Relaxed structures from a DFT study of these cases:
- H2 adsorbed on a full inhibitor layer of acetylacetone (enol) (bound by Hacac + OH* → C5H7O2* + H2O; 2.8 per nm²) on wurtzite CoO(0001) with 5.7 bridging OH per nm² (a model of cobalt's native oxide)
- the reaction C5H7O2* + H2 → Hacac + H* at a full inhibitor layer of acetylacetone (enol) (bound by Hacac + OH* → C5H7O2* + H2O; 2.8 per nm²) on wurtzite CoO(0001) with 5.7 bridging OH per nm² (a model of cobalt's native oxide)

They can include metastable forms and reference structures, such as a clean host or a free molecule. Learned potentials proposed many of the starting structures, and made any amorphous part.

A slab (C20Co48H42O60), relaxed in r2SCAN+rVV10 with the first 40 atoms held:
170
Lattice="12.7368 0 0 -6.3684 11.0304 0 0 0 27.5" pbc="T T F"
H 1.754 0.906 6
H 8.122 0.905 6.001
H 0.161 3.662 6
H 6.529 3.664 6.001
H -1.429 6.42 6.001
H 4.937 6.42 6
H -3.023 9.176 6.001
H 3.343 9.177 6.001
O 1.616 0.841 6.953
O 7.983 0.842 6.953
O 4.662 0.851 7.036
O 11.029 0.853 7.035
O 0.023 3.599 6.952
O 3.07 3.609 7.035
O 6.391 3.6 6.953
O 9.437 3.61 7.036
O -1.568 6.356 6.953
O 1.477 6.366 7.035
O 4.799 6.357 6.953
O 7.845 6.368 7.035
O -3.161 9.113 6.953
O -0.115 9.124 7.035
O 3.206 9.114 6.953
O 6.253 9.125 7.036
Co -0.131 1.685 7.573
Co 6.237 1.686 7.574
Co -1.722 4.443 7.574
Co 4.645 4.444 7.574
Co -3.314 7.199 7.574
Co 3.053 7.201 7.574
Co -4.906 9.958 7.574
Co 1.461 9.959 7.574
Co 3.227 1.888 7.74
Co 9.595 1.89 7.74
Co 1.635 4.645 7.739
Co 8.002 4.647 7.74
Co 0.044 7.403 7.741
Co 6.411 7.405 7.739
Co -1.549 10.16 7.74
Co 4.818 10.162 7.739
O -0.041 1.866 9.524
O -1.684 4.601 9.511
O 4.74 4.56 9.515
O -3.273 7.402 9.508
O 3.144 7.35 9.529
O 1.532 10.111 9.519
O -4.825 10.204 9.512
O 6.321 1.799 9.557
O 3.25 1.776 9.707
O 9.547 1.874 9.703
O 1.613 4.554 9.691
O 7.907 4.624 9.705
O 0.026 7.279 9.679
O 6.338 7.397 9.684
O -1.558 10.112 9.685
O 4.707 10.157 9.681
Co -1.682 6.449 10.11
Co 4.724 6.392 10.147
Co -3.238 9.25 10.128
Co 7.929 0.904 10.21
Co 1.547 1.001 10.239
Co 6.298 3.635 10.223
Co -0.081 3.708 10.174
Co 3.1 9.187 10.199
Co 6.345 9.279 10.243
Co 3.211 3.625 10.347
Co 7.934 6.484 10.337
Co 0.007 9.141 10.303
Co 11.153 0.973 10.369
Co 9.516 3.719 10.38
Co 1.628 6.393 10.362
Co 4.812 0.875 10.481
O -1.788 6.489 12.02
O -3.24 9.318 12.043
O 8.054 0.801 12.144
O -0.18 3.778 12.086
O 4.818 6.267 12.067
O 3.108 9.121 12.133
O 1.532 1.108 12.192
O 6.306 3.542 12.177
O 0.011 8.964 12.24
O 6.342 9.34 12.207
O 11.2 0.945 12.329
O 3.247 3.547 12.29
O 9.439 3.783 12.344
O 7.888 6.567 12.331
O 1.696 6.325 12.353
O 4.864 0.749 12.492
Co -4.788 10.264 12.634
Co 6.202 7.459 12.718
Co 6.493 1.733 12.846
Co 1.566 4.415 12.848
Co 7.801 4.667 12.811
Co -0.06 7.097 12.785
Co 3.316 7.314 12.773
Co -3.221 7.525 12.787
Co -1.673 4.746 12.883
Co 1.541 10.01 12.888
Co 4.664 10.115 12.942
Co 9.526 1.821 12.998
Co -0.032 2.032 12.983
Co 4.795 4.51 12.996
Co 3.196 1.732 13.097
Co -1.579 9.852 13.078
O 4.759 8.193 14.001
O 7.887 2.253 14.317
O 0.968 3.213 14.305
O 6.45 5.08 14.322
O -0.651 5.839 14.257
O -2.227 8.365 14.278
O 3.19 10.692 14.336
O -3.857 10.903 14.287
O 10.716 2.566 14.494
O 3.653 5.229 14.518
O 0.382 10.235 14.532
H 0.015 5.308 14.712
H -1.617 7.745 14.699
H 1.691 2.899 14.855
H 4.852 7.941 14.925
O 3.63 2.281 15.03
H 7.122 9.277 15.273
H 8.371 6.486 15.364
C 6.422 5.654 15.467
C -4.091 10.749 15.532
C 7.965 2.378 15.588
C 3.925 5.761 15.63
C 3.147 10.438 15.586
C 10.451 2.699 15.729
H 5.224 10.933 15.742
H -4.041 8.68 15.79
C 0.679 10.046 15.757
C -4.77 9.482 15.94
H 6.026 3.114 15.978
H 2.342 7.14 15.95
H 6.156 1.382 16.08
C 5.231 5.976 16.131
C 7.747 5.953 16.089
C 3.307 1.874 16.187
C 6.673 2.309 16.333
C 9.16 2.601 16.28
H 8.265 5.014 16.305
C 1.976 10.127 16.285
C 4.445 10.468 16.348
H -0.67 3.919 16.365
H 1.959 5.484 16.404
C 2.745 6.241 16.431
H -1.364 10.216 16.37
C 2.665 0.659 16.484
H -0.356 2.209 16.498
H -1.762 6.19 16.482
C -1.127 2.969 16.647
H -0.66 8.63 16.608
H 4.763 9.451 16.596
C -0.454 9.702 16.68
H 7.664 6.541 17.002
H -5.107 9.496 16.976
H 4.239 3.606 17.07
H 5.319 6.424 17.112
H -2.004 6.342 17.172
H 2.079 9.952 17.349
H 4.333 11.016 17.285
H 6.8 2.384 17.412
H 9.082 2.692 17.356
C 3.563 2.802 17.351
H 2.439 0.454 17.522
H 3 6.484 17.463
H -1.428 3.004 17.693
H 2.612 3.244 17.664
H -0.22 9.936 17.719
H 3.964 2.259 18.208

A slab (C20Co48H42O60), relaxed in r2SCAN+rVV10 with the first 40 atoms held:
170
Lattice="12.7368 0 0 -6.3684 11.0304 0 0 0 27.5" pbc="T T F"
H 1.754 0.906 6
H 8.122 0.905 6.001
H 0.161 3.662 6
H 6.529 3.664 6.001
H -1.429 6.42 6.001
H 4.937 6.42 6
H -3.023 9.176 6.001
H 3.343 9.177 6.001
O 1.616 0.841 6.953
O 7.983 0.842 6.953
O 4.662 0.851 7.036
O 11.029 0.853 7.035
O 0.023 3.599 6.952
O 3.07 3.609 7.035
O 6.391 3.6 6.953
O 9.437 3.61 7.036
O -1.568 6.356 6.953
O 1.477 6.366 7.035
O 4.799 6.357 6.953
O 7.845 6.368 7.035
O -3.161 9.113 6.953
O -0.115 9.124 7.035
O 3.206 9.114 6.953
O 6.253 9.125 7.036
Co -0.131 1.685 7.573
Co 6.237 1.686 7.574
Co -1.722 4.443 7.574
Co 4.645 4.444 7.574
Co -3.314 7.199 7.574
Co 3.053 7.201 7.574
Co -4.906 9.958 7.574
Co 1.461 9.959 7.574
Co 3.227 1.888 7.74
Co 9.595 1.89 7.74
Co 1.635 4.645 7.739
Co 8.002 4.647 7.74
Co 0.044 7.403 7.741
Co 6.411 7.405 7.739
Co -1.549 10.16 7.74
Co 4.818 10.162 7.739
O -0.046 1.86 9.523
O -1.679 4.605 9.507
O 4.739 4.559 9.517
O -3.271 7.412 9.504
O 3.151 7.35 9.531
O 1.533 10.108 9.521
O -4.828 10.204 9.514
O 6.318 1.807 9.556
O 3.246 1.782 9.709
O 9.551 1.869 9.699
O 1.619 4.549 9.693
O 7.901 4.624 9.705
O 0.033 7.282 9.68
O 6.329 7.399 9.684
O -1.553 10.118 9.684
O 4.704 10.155 9.682
Co -1.681 6.455 10.097
Co -3.233 9.258 10.128
Co 7.927 0.907 10.198
Co 1.544 1.002 10.239
Co 6.292 3.637 10.239
Co -0.08 3.703 10.165
Co 4.723 6.386 10.161
Co 3.1 9.186 10.209
Co 6.341 9.28 10.248
Co 7.934 6.49 10.32
Co 0.006 9.145 10.311
Co 11.151 0.967 10.376
Co 3.218 3.626 10.365
Co 9.518 3.716 10.361
Co 1.635 6.39 10.356
Co 4.811 0.882 10.481
O -1.796 6.485 12.005
O -3.227 9.334 12.044
O 8.049 0.817 12.129
O -0.184 3.761 12.075
O 4.826 6.251 12.086
O 3.1 9.116 12.147
O 1.526 1.118 12.193
O 6.301 3.553 12.197
O 0.002 8.959 12.248
O 6.333 9.343 12.213
O 11.196 0.929 12.336
O 3.267 3.561 12.314
O 9.444 3.769 12.322
O 1.708 6.314 12.349
O 7.896 6.588 12.309
O 4.86 0.764 12.485
Co -4.788 10.268 12.614
Co 6.205 7.461 12.714
Co 1.56 4.406 12.808
Co 7.823 4.681 12.77
Co -0.066 7.078 12.759
Co 3.325 7.303 12.769
Co -3.214 7.541 12.776
Co 6.494 1.743 12.854
Co -1.681 4.737 12.865
Co 1.532 10.026 12.869
Co 9.528 1.817 12.994
Co -0.044 2.026 13.004
Co 4.655 10.106 12.964
Co 3.193 1.735 13.097
Co 4.808 4.524 13.056
Co -1.574 9.866 13.1
O 4.754 8.17 14.017
O -0.668 5.807 14.235
O 7.923 2.243 14.33
O 0.992 3.23 14.289
O 6.592 5.074 14.327
O -2.233 8.358 14.29
O 3.162 10.695 14.337
O -3.872 10.891 14.283
O 10.774 2.579 14.462
O 0.323 10.375 14.469
O 3.828 5.165 14.715
H -0.009 5.253 14.676
H -1.631 7.716 14.693
H 1.719 2.938 14.846
H 4.89 7.881 14.926
O 3.659 2.218 15.035
H 0.906 7.406 14.998
H 1.406 7.943 15.147
H 8.565 6.585 15.205
H 6.942 9.384 15.199
C 6.651 5.688 15.447
C -4.217 10.787 15.506
C 8.021 2.442 15.587
C 3.067 10.541 15.601
C 10.514 2.756 15.696
H -4.262 8.717 15.75
C 0.572 10.304 15.718
H 5.925 2.101 15.775
C 4.177 5.711 15.797
H 11.477 0.079 15.868
C -4.959 9.548 15.888
C 8.014 6.018 15.964
H 8.574 5.089 16.116
C 3.259 1.858 16.184
C 5.507 6.003 16.186
C 9.229 2.685 16.254
C 1.855 10.366 16.282
H -1.416 10.78 16.323
H -0.227 2.415 16.384
C 6.758 2.442 16.387
H -0.733 4.089 16.406
C 4.346 10.525 16.389
C 2.492 0.713 16.46
H 2.154 5.607 16.484
H -1 9.094 16.473
H 4.716 9.498 16.467
C -1.07 3.069 16.608
C -0.609 10.106 16.617
H 6.539 3.459 16.723
C 3.079 6.117 16.748
H 2.905 7.195 16.67
H 7.987 6.584 16.893
H -5.322 9.567 16.915
H 4.293 3.527 17.054
H 5.649 6.476 17.15
H 6.857 1.818 17.277
H 9.156 2.823 17.326
C 3.608 2.741 17.357
H 1.915 10.282 17.359
H 4.206 10.913 17.398
H 2.195 0.542 17.487
H -1.351 2.99 17.658
H 2.695 3.197 17.75
H -0.364 10.252 17.669
H 3.35 5.901 17.782
H 4.051 2.156 18.165

A slab (C20Co48H40O60), relaxed in r2SCAN+rVV10 with the first 40 atoms held:
168
Lattice="12.7368 0 0 -6.3684 11.0304 0 0 0 27.5" pbc="T T F"
H 1.754 0.906 6
H 8.122 0.905 6.001
H 0.161 3.662 6
H 6.529 3.664 6.001
H -1.429 6.42 6.001
H 4.937 6.42 6
H -3.023 9.176 6.001
H 3.343 9.177 6.001
O 1.616 0.841 6.953
O 7.983 0.842 6.953
O 4.662 0.851 7.036
O 11.029 0.853 7.035
O 0.023 3.599 6.952
O 3.07 3.609 7.035
O 6.391 3.6 6.953
O 9.437 3.61 7.036
O -1.568 6.356 6.953
O 1.477 6.366 7.035
O 4.799 6.357 6.953
O 7.845 6.368 7.035
O -3.161 9.113 6.953
O -0.115 9.124 7.035
O 3.206 9.114 6.953
O 6.253 9.125 7.036
Co -0.131 1.685 7.573
Co 6.237 1.686 7.574
Co -1.722 4.443 7.574
Co 4.645 4.444 7.574
Co -3.314 7.199 7.574
Co 3.053 7.201 7.574
Co -4.906 9.958 7.574
Co 1.461 9.959 7.574
Co 3.227 1.888 7.74
Co 9.595 1.89 7.74
Co 1.635 4.645 7.739
Co 8.002 4.647 7.74
Co 0.044 7.403 7.741
Co 6.411 7.405 7.739
Co -1.549 10.16 7.74
Co 4.818 10.162 7.739
O -0.041 1.866 9.525
O -1.684 4.602 9.51
O 4.739 4.561 9.515
O -3.272 7.4 9.508
O 3.145 7.353 9.53
O 1.533 10.111 9.519
O -4.824 10.202 9.511
O 6.321 1.798 9.558
O 3.253 1.778 9.707
O 9.548 1.874 9.703
O 1.615 4.555 9.691
O 7.906 4.624 9.704
O 0.028 7.279 9.679
O 6.337 7.399 9.684
O -1.557 10.111 9.685
O 4.708 10.161 9.683
Co -1.68 6.448 10.11
Co 4.723 6.393 10.148
Co -3.237 9.247 10.126
Co 7.931 0.905 10.211
Co 1.55 1 10.232
Co 6.296 3.635 10.221
Co -0.081 3.71 10.173
Co 3.101 9.191 10.201
Co 6.344 9.28 10.245
Co 7.933 6.484 10.335
Co 0.009 9.141 10.304
Co 11.153 0.976 10.376
Co 3.211 3.626 10.35
Co 9.516 3.719 10.378
Co 1.63 6.393 10.363
Co 4.813 0.873 10.48
O -1.786 6.483 12.02
O -3.237 9.31 12.042
O 8.057 0.8 12.144
O -0.176 3.784 12.084
O 4.818 6.267 12.07
O 3.113 9.127 12.136
O 1.541 1.101 12.184
O 6.304 3.54 12.175
O 0.014 8.964 12.241
O 6.34 9.343 12.208
O 11.201 0.957 12.34
O 3.246 3.547 12.294
O 9.435 3.784 12.339
O 7.885 6.567 12.329
O 1.7 6.328 12.354
O 4.864 0.74 12.492
Co -4.785 10.259 12.631
Co 6.2 7.461 12.717
Co 6.49 1.729 12.838
Co 7.799 4.666 12.807
Co -0.059 7.095 12.784
Co 3.319 7.32 12.774
Co -3.222 7.518 12.784
Co 1.568 4.421 12.855
Co -1.676 4.742 12.891
Co 1.544 10.01 12.893
Co 4.666 10.123 12.947
Co 9.52 1.825 13.008
Co -0.017 2.037 12.963
Co 4.798 4.509 12.997
Co 3.199 1.729 13.096
Co -1.58 9.841 13.08
O 4.759 8.196 14.007
O 7.858 2.242 14.316
O 0.969 3.201 14.3
O 6.46 5.074 14.326
O -0.651 5.84 14.256
O -2.228 8.351 14.28
O 3.191 10.712 14.335
O -3.852 10.899 14.284
O 10.668 2.63 14.508
O 3.661 5.223 14.524
O 0.394 10.211 14.543
H 0.006 5.312 14.728
H -1.623 7.72 14.694
H 1.702 2.885 14.837
H 4.852 7.928 14.926
O 3.614 2.28 15.033
H 7.09 9.307 15.273
H 8.389 6.472 15.359
C 6.433 5.652 15.468
C -4.09 10.741 15.527
C 7.921 2.36 15.588
C 3.935 5.755 15.635
C 3.156 10.48 15.59
C 10.386 2.791 15.735
H -4.073 8.667 15.74
H 11.558 0.094 15.772
C 0.698 10.032 15.767
C -4.783 9.479 15.925
H 6.084 1.372 15.992
H 6.005 3.111 16.035
H 2.386 7.164 15.994
C 5.242 5.973 16.133
C 7.759 5.954 16.09
C 3.295 1.869 16.19
C 6.626 2.26 16.322
C 9.103 2.62 16.288
H 8.267 5.014 16.324
C 1.993 10.147 16.294
C 4.456 10.554 16.345
H -0.32 2.671 16.386
H 1.954 5.5 16.375
C 2.759 6.235 16.441
H -1.343 10.172 16.395
C 2.665 0.647 16.484
H -1.026 4.273 16.455
H 4.855 9.548 16.501
C -1.231 3.214 16.643
H -0.623 8.587 16.596
C -0.426 9.659 16.691
H 7.673 6.557 16.993
H -5.096 9.476 16.969
H 4.201 3.612 17.074
H 5.331 6.425 17.113
H 4.318 11.013 17.325
H 6.752 2.246 17.404
H 9.017 2.716 17.362
C 3.536 2.8 17.354
H 2.102 9.985 17.359
H 2.435 0.439 17.521
H 3.009 6.429 17.484
H -1.482 3.086 17.695
H 2.579 3.229 17.666
H -0.189 9.876 17.732
H 3.944 2.263 18.212

A slab (C20Co48H40O60), relaxed in r2SCAN+rVV10 with the first 40 atoms held:
168
Lattice="12.7368 0 0 -6.3684 11.0304 0 0 0 27.5" pbc="T T F"
H 1.754 0.906 6
H 8.122 0.905 6.001
H 0.161 3.662 6
H 6.529 3.664 6.001
H -1.429 6.42 6.001
H 4.937 6.42 6
H -3.023 9.176 6.001
H 3.343 9.177 6.001
O 1.616 0.841 6.953
O 7.983 0.842 6.953
O 4.662 0.851 7.036
O 11.029 0.853 7.035
O 0.023 3.599 6.952
O 3.07 3.609 7.035
O 6.391 3.6 6.953
O 9.437 3.61 7.036
O -1.568 6.356 6.953
O 1.477 6.366 7.035
O 4.799 6.357 6.953
O 7.845 6.368 7.035
O -3.161 9.113 6.953
O -0.115 9.124 7.035
O 3.206 9.114 6.953
O 6.253 9.125 7.036
Co -0.131 1.685 7.573
Co 6.237 1.686 7.574
Co -1.722 4.443 7.574
Co 4.645 4.444 7.574
Co -3.314 7.199 7.574
Co 3.053 7.201 7.574
Co -4.906 9.958 7.574
Co 1.461 9.959 7.574
Co 3.227 1.888 7.74
Co 9.595 1.89 7.74
Co 1.635 4.645 7.739
Co 8.002 4.647 7.74
Co 0.044 7.403 7.741
Co 6.411 7.405 7.739
Co -1.549 10.16 7.74
Co 4.818 10.162 7.739
O -0.04 1.863 9.525
O -1.684 4.599 9.51
O 4.74 4.559 9.516
O -3.27 7.399 9.508
O 3.147 7.351 9.53
O 1.535 10.109 9.519
O -4.821 10.201 9.511
O 6.322 1.798 9.558
O 3.254 1.777 9.707
O 9.549 1.872 9.703
O 1.614 4.554 9.691
O 7.906 4.622 9.705
O 0.029 7.276 9.679
O 6.338 7.397 9.684
O -1.555 10.109 9.685
O 4.71 10.161 9.683
Co -1.679 6.446 10.11
Co 4.725 6.391 10.15
Co -3.235 9.246 10.128
Co 7.931 0.903 10.209
Co 1.55 0.998 10.233
Co 6.297 3.634 10.225
Co -0.081 3.708 10.173
Co 3.103 9.189 10.2
Co 6.347 9.279 10.242
Co 3.211 3.625 10.349
Co 7.935 6.482 10.334
Co 0.011 9.139 10.303
Co 11.153 0.975 10.378
Co 9.516 3.717 10.38
Co 1.632 6.391 10.363
Co 4.814 0.872 10.479
O -1.784 6.483 12.02
O -3.237 9.311 12.043
O 8.056 0.797 12.141
O -0.177 3.783 12.084
O 4.822 6.268 12.072
O 3.115 9.127 12.134
O 1.542 1.102 12.185
O 6.301 3.542 12.181
O 0.015 8.963 12.24
O 6.343 9.345 12.205
O 11.202 0.958 12.341
O 3.247 3.548 12.293
O 9.436 3.782 12.342
O 7.887 6.568 12.327
O 1.704 6.327 12.355
O 4.866 0.739 12.491
Co -4.783 10.261 12.633
Co 6.203 7.465 12.716
Co 6.491 1.728 12.839
Co 7.8 4.667 12.806
Co -0.057 7.095 12.784
Co 3.321 7.321 12.774
Co -3.22 7.517 12.785
Co 1.567 4.42 12.85
Co -1.675 4.742 12.892
Co 1.546 10.008 12.892
Co 4.67 10.125 12.946
Co 9.518 1.821 13.014
Co -0.017 2.037 12.965
Co 4.795 4.513 13.001
Co 3.202 1.729 13.093
Co -1.578 9.841 13.079
O 4.761 8.2 14.004
O 7.862 2.228 14.318
O 0.973 3.204 14.299
O 6.478 5.074 14.332
O -0.646 5.841 14.256
O -2.227 8.353 14.28
O 3.19 10.713 14.332
O -3.849 10.903 14.284
O 10.672 2.628 14.508
O 3.683 5.221 14.54
O 0.395 10.205 14.542
H 0.013 5.314 14.725
H -1.622 7.724 14.697
H 1.709 2.89 14.833
H 4.859 7.938 14.925
O 3.619 2.283 15.028
H 8.411 6.486 15.341
H 7.09 9.318 15.283
C 6.456 5.664 15.467
C -4.083 10.747 15.528
C 7.921 2.379 15.587
C 3.961 5.774 15.64
C 3.156 10.492 15.589
C 10.388 2.804 15.732
H -4.072 8.673 15.735
H 11.55 0.128 15.772
C 0.7 10.032 15.766
H 5.957 3.068 15.914
H 2.376 7.158 15.923
C -4.777 9.486 15.928
H 6.137 1.347 16.105
C 5.268 5.993 16.134
C 7.784 5.975 16.081
C 3.302 1.874 16.187
C 6.622 2.302 16.317
C 9.102 2.647 16.284
H 8.295 5.037 16.32
C 1.994 10.161 16.295
C 4.456 10.575 16.342
H -0.319 2.696 16.384
H -1.03 4.295 16.444
H 2.001 5.518 16.436
C 2.785 6.277 16.433
H -1.347 10.134 16.382
C 2.677 0.652 16.484
H 4.868 9.572 16.486
C -1.231 3.236 16.638
H -0.59 8.57 16.613
C -0.421 9.649 16.691
H 7.703 6.586 16.978
H -5.082 9.482 16.974
H 4.224 3.609 17.074
H 5.361 6.46 17.107
C 3.537 2.813 17.346
H 4.315 11.022 17.327
H 6.732 2.433 17.393
H 9.013 2.767 17.356
H 2.102 10.006 17.361
H 2.449 0.444 17.521
H 3.045 6.556 17.454
H 2.581 3.265 17.629
H -1.484 3.114 17.691
H -0.194 9.887 17.73
H 3.912 2.278 18.22

A slab (C15Co48H34O58), relaxed in r2SCAN+rVV10 with the first 40 atoms held:
155
Lattice="12.7368 0 0 -6.3684 11.0304 0 0 0 27.5" pbc="T T F"
H 1.754 0.906 6
H 8.122 0.905 6.001
H 0.161 3.662 6
H 6.529 3.664 6.001
H -1.429 6.42 6.001
H 4.937 6.42 6
H -3.023 9.176 6.001
H 3.343 9.177 6.001
O 1.616 0.841 6.953
O 7.983 0.842 6.953
O 4.662 0.851 7.036
O 11.029 0.853 7.035
O 0.023 3.599 6.952
O 3.07 3.609 7.035
O 6.391 3.6 6.953
O 9.437 3.61 7.036
O -1.568 6.356 6.953
O 1.477 6.366 7.035
O 4.799 6.357 6.953
O 7.845 6.368 7.035
O -3.161 9.113 6.953
O -0.115 9.124 7.035
O 3.206 9.114 6.953
O 6.253 9.125 7.036
Co -0.131 1.685 7.573
Co 6.237 1.686 7.574
Co -1.722 4.443 7.574
Co 4.645 4.444 7.574
Co -3.314 7.199 7.574
Co 3.053 7.201 7.574
Co -4.906 9.958 7.574
Co 1.461 9.959 7.574
Co 3.227 1.888 7.74
Co 9.595 1.89 7.74
Co 1.635 4.645 7.739
Co 8.002 4.647 7.74
Co 0.044 7.403 7.741
Co 6.411 7.405 7.739
Co -1.549 10.16 7.74
Co 4.818 10.162 7.739
O 6.336 1.804 9.546
O -0.074 1.864 9.542
O -1.674 4.616 9.509
O 4.75 4.572 9.52
O 3.155 7.321 9.528
O -3.266 7.381 9.514
O 1.531 10.091 9.512
O -4.795 10.224 9.493
O 3.253 1.801 9.701
O 9.561 1.871 9.707
O 1.594 4.561 9.692
O 7.891 4.63 9.701
O 0.032 7.298 9.691
O 6.347 7.385 9.684
O -1.55 10.093 9.689
O 4.733 10.178 9.683
Co -1.667 6.453 10.143
Co -3.237 9.233 10.112
Co 3.12 9.173 10.131
Co 7.937 0.888 10.179
Co 1.545 1.019 10.207
Co 6.295 3.633 10.243
Co -0.092 3.713 10.205
Co 4.737 6.392 10.193
Co 6.379 9.275 10.189
Co 3.207 3.656 10.341
Co 9.513 3.734 10.343
Co 4.818 0.878 10.43
Co 11.14 0.975 10.427
Co 1.625 6.396 10.384
Co 7.939 6.48 10.361
Co 0.019 9.144 10.354
O -3.299 9.282 12.028
O 8.086 0.74 12.099
O 1.532 1.12 12.15
O -0.186 3.784 12.118
O 4.836 6.305 12.121
O -1.76 6.483 12.055
O 3.143 9.12 12.052
O 6.402 9.34 12.141
O 6.297 3.477 12.191
O 3.245 3.605 12.28
O 9.423 3.818 12.294
O 0.042 9.029 12.31
O 4.859 0.732 12.43
O 11.155 0.93 12.447
O 1.695 6.346 12.373
O 7.893 6.553 12.363
Co 6.229 7.493 12.745
Co -4.782 10.295 12.666
Co 6.519 1.641 12.825
Co 7.775 4.643 12.805
Co -0.051 7.143 12.847
Co 3.312 7.338 12.83
Co -3.204 7.506 12.818
Co 4.689 10.057 12.798
Co 9.479 1.891 12.938
Co 1.563 4.435 12.888
Co -1.624 9.865 12.946
Co 1.649 9.984 12.934
Co 3.206 1.767 13.023
Co -0.017 2.031 12.968
Co 4.817 4.513 13.033
Co -1.68 4.748 12.974
O 4.784 8.351 13.998
O 2.518 0 14.266
O 7.895 2.104 14.315
O 1.016 3.142 14.304
O 6.461 4.985 14.34
O -0.632 5.881 14.292
O -2.221 8.467 14.25
O 10.617 2.893 14.417
O 3.67 5.355 14.512
H 1.791 9.892 14.512
O 3.878 2.336 14.845
H 0.015 5.399 14.819
H -1.605 7.929 14.763
H 1.72 2.783 14.853
H 4.827 8.267 14.954
H 8.45 6.378 15.363
C 6.468 5.613 15.459
H 6.97 9.784 15.544
C -3.978 10.922 15.531
C 8.085 1.873 15.566
C 3.988 5.907 15.608
C 10.39 2.845 15.669
H -4.277 8.846 15.681
H 6.043 1.351 15.828
H 2.434 7.338 15.861
C 3.665 1.96 16.04
C -4.779 9.757 16.019
H 7.198 0.057 16.086
C 7.814 5.836 16.074
C 5.305 6.053 16.096
C 9.239 2.272 16.244
H -0.322 3.212 16.208
H 8.292 4.866 16.247
C 7.01 1.122 16.273
C 2.954 0.808 16.419
C 2.846 6.478 16.403
H -1.421 4.552 16.487
H 2.046 5.736 16.467
C -1.32 3.464 16.568
H 5.092 3.356 16.811
H 7.765 6.393 17.008
C 4.172 2.868 17.127
H 5.425 6.536 17.057
H -4.892 9.744 17.101
H 6.999 1.303 17.347
H 9.242 2.138 17.318
H 3.433 3.658 17.298
H 3.137 6.797 17.402
H 2.821 0.629 17.477
H -1.455 3.177 17.61
H 4.325 2.338 18.067

A slab (C15Co48H34O58), relaxed in r2SCAN+rVV10 with the first 40 atoms held:
155
Lattice="12.7368 0 0 -6.3684 11.0304 0 0 0 27.5" pbc="T T F"
H 1.754 0.906 6
H 8.122 0.905 6.001
H 0.161 3.662 6
H 6.529 3.664 6.001
H -1.429 6.42 6.001
H 4.937 6.42 6
H -3.023 9.176 6.001
H 3.343 9.178 6.001
O 1.616 0.842 6.953
O 7.983 0.842 6.953
O 4.662 0.851 7.036
O 11.029 0.853 7.035
O 0.023 3.598 6.952
O 3.07 3.609 7.035
O 6.391 3.6 6.953
O 9.437 3.61 7.036
O -1.568 6.356 6.953
O 1.477 6.366 7.036
O 4.799 6.357 6.953
O 7.845 6.368 7.035
O -3.161 9.113 6.953
O -0.115 9.124 7.035
O 3.206 9.114 6.953
O 6.253 9.126 7.036
Co -0.131 1.685 7.573
Co 6.238 1.686 7.574
Co -1.722 4.443 7.574
Co 4.645 4.444 7.574
Co -3.314 7.199 7.574
Co 3.053 7.201 7.574
Co -4.906 9.958 7.574
Co 1.46 9.959 7.574
Co 3.228 1.888 7.74
Co 9.595 1.89 7.74
Co 1.635 4.645 7.739
Co 8.002 4.647 7.74
Co 0.044 7.403 7.741
Co 6.411 7.405 7.739
Co -1.55 10.16 7.74
Co 4.818 10.162 7.739
O 6.317 1.811 9.538
O -0.064 1.874 9.533
O -1.671 4.631 9.511
O 4.745 4.555 9.514
O 3.158 7.287 9.516
O -3.259 7.389 9.513
O 1.547 10.091 9.517
O -4.827 10.191 9.509
O 3.243 1.781 9.696
O 9.573 1.889 9.699
O 1.592 4.557 9.692
O 7.898 4.641 9.704
O 0.048 7.33 9.707
O 6.349 7.413 9.69
O -1.525 10.07 9.703
O 4.735 10.185 9.676
Co 7.94 0.914 10.118
Co -1.655 6.471 10.138
Co 3.148 9.147 10.083
Co -3.24 9.24 10.114
Co 1.534 0.995 10.201
Co 6.301 3.64 10.233
Co -0.094 3.714 10.207
Co 4.756 6.38 10.167
Co 3.199 3.638 10.333
Co 6.346 9.288 10.292
Co 4.81 0.867 10.418
Co 11.151 0.978 10.422
Co 9.52 3.744 10.356
Co 1.626 6.388 10.389
Co 7.938 6.496 10.359
Co 0.05 9.159 10.416
O 8.048 0.811 12.04
O 3.196 8.964 11.983
O -3.304 9.303 12.035
O 1.523 1.092 12.141
O -0.191 3.78 12.124
O 4.878 6.239 12.084
O -1.735 6.52 12.053
O 6.316 3.486 12.178
O 6.285 9.364 12.247
O 3.236 3.564 12.27
O 9.431 3.815 12.309
O 4.85 0.719 12.419
O 11.163 0.944 12.4
O 1.68 6.305 12.379
O 7.895 6.574 12.361
O 0.159 9.08 12.423
Co -4.841 10.264 12.669
Co 6.487 1.662 12.812
Co 7.789 4.659 12.801
Co 3.343 7.222 12.799
Co -3.202 7.52 12.809
Co 6.208 7.482 12.758
Co 1.838 10.052 12.768
Co -0.023 2.012 12.946
Co 1.562 4.398 12.902
Co -1.679 4.763 12.947
Co -0.027 7.154 12.867
Co -1.603 9.862 12.925
Co 3.181 1.731 13.025
Co 9.481 1.85 12.956
Co 4.814 4.472 13.009
Co 4.517 10.091 13.005
O 4.718 8.203 14.019
H 2.996 10.494 13.974
O -2.191 8.473 14.236
O 7.812 2.068 14.339
O 1.006 3.102 14.309
O 6.452 5.008 14.314
O -0.651 5.878 14.296
O -3.914 11.003 14.274
O 10.528 2.808 14.472
O 3.654 5.256 14.491
H -1.59 7.914 14.745
O 3.912 2.257 14.835
H -0.022 5.376 14.827
H 1.701 2.739 14.867
H 4.773 8.049 14.967
C 8.045 1.653 15.533
C 6.433 5.525 15.484
H 8.43 6.257 15.475
C -3.956 10.848 15.538
C 3.945 5.729 15.631
H 6.994 9.701 15.612
H 6.068 0.852 15.708
C 10.314 2.674 15.716
H -4.243 8.772 15.668
H 1.013 10.714 15.788
H 2.262 6.986 15.944
C 3.788 1.827 16.025
C -4.735 9.675 16.041
C 7.066 0.683 16.113
C 7.766 5.698 16.145
C 5.251 5.89 16.139
C 9.179 2.032 16.255
H -0.389 2.978 16.263
H 8.22 4.711 16.285
C 3.061 0.689 16.415
H 2.053 5.344 16.527
C 2.77 6.167 16.463
C -1.381 3.235 16.639
H -1.456 4.327 16.603
H 5.39 3.055 16.727
C 4.452 2.646 17.1
H 7.701 6.209 17.104
H 5.346 6.289 17.14
H -4.798 9.642 17.127
H 7.046 0.699 17.202
H 9.208 1.77 17.304
H 3.811 3.497 17.349
H 3.008 0.47 17.473
H 3.049 6.494 17.464
H -1.514 2.907 17.669
H 4.623 2.069 18.008
